Relaxed structures: V2Pd

One point defect at a time was put into V2Pd: Pd-on-V antisite (next to 4 Pd and 4 V); V-on-Pd antisite; N interstitial. The perfect cell has 24 atoms. Its lattice was held, and the atoms relaxed.

V2Pd (P4/nmm), relaxed in r2SCAN+rVV10:
{"group": "P4/nmm", "origin": 2, "cell": {"a": 2.963, "c": 9.338}, "sites": [["Pd", "2c", 0.25, 0.25, 0.3963], ["V", "2c", 0.25, 0.25, 0.0773], ["V", "2c", 0.25, 0.25, 0.7635]]}

A neutral Pd-on-V antisite (next to 4 Pd and 4 V) in V2Pd (P4/nmm), 24-atom cell, relaxed in r2SCAN:
{"group": "I4mm", "cell": {"a": 5.942, "c": 18.768}, "sites": [["Pd", "2a", 0, 0, 0.1982], ["Pd", "2a", 0, 0, 0.3867], ["Pd", "2a", 0, 0, 0.6975], ["Pd", "4b", 0, 0.5, 0.197], ["Pd", "8c", 0.2449, 0.2449, 0.8001], ["V", "2a", 0, 0, 0.0415], ["V", "2a", 0, 0, 0.5409], ["V", "2a", 0, 0, 0.8843], ["V", "4b", 0, 0.5, 0.0367], ["V", "4b", 0, 0.5, 0.3814], ["V", "8c", 0.2439, 0.2439, 0.9626], ["V", "8c", 0.2499, 0.2499, 0.1175]]}

A neutral Pd-on-V antisite (next to 4 Pd and 4 V) in V2Pd (P4/nmm), 24-atom cell, relaxed in PBEsol:
{"group": "I4mm", "cell": {"a": 5.897, "c": 18.641}, "sites": [["Pd", "2a", 0, 0, 0.1984], ["Pd", "2a", 0, 0, 0.3866], ["Pd", "2a", 0, 0, 0.6977], ["Pd", "4b", 0, 0.5, 0.1974], ["Pd", "8c", 0.245, 0.245, 0.7998], ["V", "2a", 0, 0, 0.0415], ["V", "2a", 0, 0, 0.5406], ["V", "2a", 0, 0, 0.8843], ["V", "4b", 0, 0.5, 0.0367], ["V", "4b", 0, 0.5, 0.3815], ["V", "8c", 0.2438, 0.2438, 0.9629], ["V", "8c", 0.2499, 0.2499, 0.1173]]}

A neutral Pd-on-V antisite (next to 4 Pd and 4 V) in V2Pd (P4/nmm), 24-atom cell, relaxed in r2SCAN+rVV10:
{"group": "I4mm", "cell": {"a": 5.927, "c": 18.676}, "sites": [["Pd", "2a", 0, 0, 0.1986], ["Pd", "2a", 0, 0, 0.3863], ["Pd", "2a", 0, 0, 0.6978], ["Pd", "4b", 0, 0.5, 0.1974], ["Pd", "8c", 0.245, 0.245, 0.7998], ["V", "2a", 0, 0, 0.0416], ["V", "2a", 0, 0, 0.5409], ["V", "2a", 0, 0, 0.884], ["V", "4b", 0, 0.5, 0.0368], ["V", "4b", 0, 0.5, 0.381], ["V", "8c", 0.2439, 0.2439, 0.9625], ["V", "8c", 0.2499, 0.2499, 0.1178]]}

A neutral V-on-Pd antisite in V2Pd (P4/nmm), 24-atom cell, spin-polarized, relaxed in r2SCAN (doubtful):
{"group": "I4mm", "cell": {"a": 5.942, "c": 18.768}, "sites": [["Pd", "2a", 0, 0, 0.698], ["Pd", "4b", 0, 0.5, 0.1975], ["Pd", "8c", 0.2453, 0.2453, 0.2988], ["V", "2a", 0, 0, 0.0406], ["V", "2a", 0, 0, 0.1981], ["V", "2a", 0, 0, 0.3845], ["V", "2a", 0, 0, 0.5415], ["V", "2a", 0, 0, 0.8821], ["V", "4b", 0, 0.5, 0.0387], ["V", "4b", 0, 0.5, 0.3821], ["V", "8c", 0.2479, 0.2479, 0.1187], ["V", "8c", 0.2499, 0.2499, 0.9622]]}

A neutral V-on-Pd antisite in V2Pd (P4/nmm), 24-atom cell, spin-polarized, relaxed in PBEsol:
{"group": "I4mm", "cell": {"a": 5.897, "c": 18.641}, "sites": [["Pd", "2a", 0, 0, 0.6995], ["Pd", "4b", 0, 0.5, 0.1979], ["Pd", "8c", 0.2427, 0.2427, 0.2997], ["V", "2a", 0, 0, 0.0384], ["V", "2a", 0, 0, 0.1945], ["V", "2a", 0, 0, 0.3867], ["V", "2a", 0, 0, 0.5425], ["V", "2a", 0, 0, 0.8813], ["V", "4b", 0, 0.5, 0.0378], ["V", "4b", 0, 0.5, 0.3814], ["V", "8c", 0.2458, 0.2458, 0.12], ["V", "8c", 0.2492, 0.2492, 0.9611]]}

A neutral V-on-Pd antisite in V2Pd (P4/nmm), 24-atom cell, spin-polarized, relaxed in r2SCAN+rVV10 (doubtful):
{"group": "I4mm", "cell": {"a": 5.927, "c": 18.676}, "sites": [["Pd", "2a", 0, 0, 0.6986], ["Pd", "4b", 0, 0.5, 0.1977], ["Pd", "8c", 0.2452, 0.2452, 0.2987], ["V", "2a", 0, 0, 0.0404], ["V", "2a", 0, 0, 0.1983], ["V", "2a", 0, 0, 0.3844], ["V", "2a", 0, 0, 0.5416], ["V", "2a", 0, 0, 0.8817], ["V", "4b", 0, 0.5, 0.0387], ["V", "4b", 0, 0.5, 0.3818], ["V", "8c", 0.2478, 0.2478, 0.119], ["V", "8c", 0.2499, 0.2499, 0.962]]}

A neutral N interstitial in V2Pd (P4/nmm), 24-atom cell, relaxed in r2SCAN:
{"group": "Imm2", "cell": {"a": 5.942, "b": 5.942, "c": 18.768}, "sites": [["N", "2b", 0, 0.5, 0.2948], ["Pd", "4c", 0.2387, 0, 0.4523], ["Pd", "4c", 0.2477, 0.5, 0.4519], ["Pd", "4d", 0, 0.2523, 0.0544], ["Pd", "4d", 0, 0.2524, 0.5554], ["V", "4c", 0.1953, 0, 0.792], ["V", "4c", 0.2468, 0, 0.1337], ["V", "4c", 0.2479, 0.5, 0.7916], ["V", "4c", 0.2483, 0, 0.634], ["V", "4d", 0, 0.2496, 0.3676], ["V", "4d", 0, 0.257, 0.2165], ["V", "4d", 0, 0.2579, 0.7097], ["V", "4d", 0, 0.2598, 0.8773]]}

A neutral N interstitial in V2Pd (P4/nmm), 24-atom cell, relaxed in PBEsol:
{"group": "Imm2", "cell": {"a": 5.897, "b": 5.897, "c": 18.641}, "sites": [["N", "2b", 0, 0.5, 0.2943], ["Pd", "4c", 0.2384, 0, 0.4525], ["Pd", "4c", 0.2477, 0.5, 0.4523], ["Pd", "4d", 0, 0.2521, 0.5553], ["Pd", "4d", 0, 0.2524, 0.0541], ["V", "4c", 0.1952, 0, 0.7917], ["V", "4c", 0.247, 0, 0.1339], ["V", "4c", 0.2476, 0.5, 0.7914], ["V", "4c", 0.2484, 0, 0.6343], ["V", "4d", 0, 0.2508, 0.3677], ["V", "4d", 0, 0.2565, 0.2166], ["V", "4d", 0, 0.2584, 0.7098], ["V", "4d", 0, 0.2599, 0.8771]]}

A neutral N interstitial in V2Pd (P4/nmm), 24-atom cell, relaxed in r2SCAN+rVV10:
{"group": "Imm2", "cell": {"a": 5.927, "b": 5.927, "c": 18.676}, "sites": [["N", "2b", 0, 0.5, 0.2949], ["Pd", "4c", 0.2385, 0, 0.4527], ["Pd", "4c", 0.2476, 0.5, 0.4522], ["Pd", "4d", 0, 0.2523, 0.054], ["Pd", "4d", 0, 0.2526, 0.5551], ["V", "4c", 0.1952, 0, 0.7921], ["V", "4c", 0.2467, 0, 0.1333], ["V", "4c", 0.2478, 0.5, 0.7916], ["V", "4c", 0.2484, 0, 0.6336], ["V", "4d", 0, 0.2496, 0.368], ["V", "4d", 0, 0.2569, 0.2164], ["V", "4d", 0, 0.258, 0.7096], ["V", "4d", 0, 0.2599, 0.8776]]}
